Relaxed surfaces of ZrMoSb4 (Cm)

Miller indices refer to the conventional cell with roughly a = 10.4 Å, b = 3.7 Å, c = 8.5 Å, beta = 119.7°. A slab's termination, or an adsorbate's site, needn't be the most stable one. Unless it was free, the lattice is the bulk crystal's, which may come from another functional.

A (20-1) slab (2 Mo, 8 Sb and 2 Zr atoms), relaxed in RPBE with the first 6 atoms held:
12
Lattice="3.6927 0 0 1.8464 7.5404 0 0 0 23.3105" pbc="T T F"
Mo 1.846 3.724 9.63
Sb 3.693 5.762 10.255
Sb 3.693 1.72 10.625
Sb 1.846 3.589 12.685
Sb 3.693 6.665 12.986
Zr 3.693 1.39 13.658
Sb 3.693 2.972 7.556
Sb 1.846 5.948 7.695
Zr 1.847 0.726 8.473
Mo 3.692 4.415 14.63
Sb 1.846 6.382 15.506
Sb 1.846 2.625 15.824

A (20-1) slab (2 Mo, 8 Sb and 2 Zr atoms), relaxed in RPBE with the first 6 atoms held:
12
Lattice="3.6927 0 0 1.8464 7.5404 0 0 0 23.3105" pbc="T T F"
Sb 3.693 2.972 6.306
Sb 1.846 5.948 6.445
Zr 1.847 0.726 7.223
Mo 1.846 3.724 8.38
Sb 3.693 5.762 9.005
Sb 3.693 1.72 9.375
Sb 1.846 3.565 11.333
Sb 3.693 6.77 11.862
Zr 3.693 1.476 12.49
Mo 3.692 4.431 13.332
Sb 1.846 6.366 14.294
Sb 1.846 2.72 14.62

A (20-1) slab (2 Mo, 8 Sb and 2 Zr atoms), relaxed in RPBE with the first 6 atoms held:
12
Lattice="3.6927 0 0 1.8464 7.5404 0 0 0 23.3105" pbc="T T F"
Sb 1.846 2.625 6.236
Sb 1.846 6.382 6.554
Mo 3.692 4.415 7.431
Zr 3.693 1.39 8.402
Sb 3.693 6.665 9.075
Sb 1.846 3.589 9.375
Sb 3.693 1.648 11.424
Sb 3.693 5.758 11.952
Mo 1.846 3.671 12.388
Zr 1.847 0.704 13.607
Sb 1.846 5.891 14.444
Sb 3.693 2.947 14.473

A (20-1) slab with CO added as an adsorbate (1 C, 4 Mo, 1 O, 16 Sb and 4 Zr atoms), relaxed in RPBE with the first 12 atoms held:
26
Lattice="7.3854 0 0 1.8464 7.5404 0 0 0 23.3105" pbc="T T F"
Sb 3.693 2.972 6.306
Sb 7.386 2.972 6.306
Sb 1.846 5.948 6.445
Sb 5.539 5.948 6.445
Zr 1.847 0.726 7.223
Zr 5.539 0.726 7.223
Mo 1.846 3.724 8.38
Mo 5.539 3.724 8.38
Sb 3.693 5.762 9.005
Sb 7.385 5.762 9.005
Sb 3.693 1.72 9.375
Sb 7.385 1.72 9.375
Sb 1.853 3.553 11.368
Sb 5.531 3.55 11.362
Sb 7.358 6.738 11.814
Sb 3.714 6.759 11.889
Zr 7.381 1.43 12.419
Zr 3.699 1.488 12.512
Mo 7.381 4.4 13.368
Mo 3.691 4.483 13.556
Sb 1.726 6.442 14.251
Sb 5.66 6.437 14.285
Sb 1.763 2.592 14.639
Sb 5.62 2.607 14.65
C 3.682 4.674 15.545
O 3.675 4.777 16.713

A (20-1) slab with CO added as an adsorbate (1 C, 4 Mo, 1 O, 16 Sb and 4 Zr atoms), relaxed in RPBE with the first 12 atoms held:
26
Lattice="7.3854 0 0 1.8464 7.5404 0 0 0 23.3105" pbc="T T F"
Sb 1.846 2.625 6.236
Sb 5.539 2.625 6.236
Sb 1.846 6.382 6.554
Sb 5.539 6.382 6.554
Mo 3.692 4.415 7.431
Mo 7.385 4.415 7.431
Zr 3.693 1.39 8.402
Zr 7.385 1.39 8.402
Sb 3.693 6.665 9.075
Sb 7.385 6.665 9.075
Sb 1.846 3.589 9.375
Sb 5.539 3.589 9.375
Sb 3.693 1.638 11.437
Sb 7.39 1.645 11.439
Sb 3.695 5.771 11.943
Sb 7.387 5.756 11.958
Mo 1.856 3.678 12.347
Mo 5.535 3.675 12.373
Zr 1.845 0.715 13.619
Zr 5.545 0.684 13.648
Sb 3.682 2.981 14.453
Sb 7.401 3.005 14.459
Sb 1.885 5.851 14.456
Sb 5.505 5.879 14.456
C 5.554 0.531 15.924
O 5.558 0.493 17.08
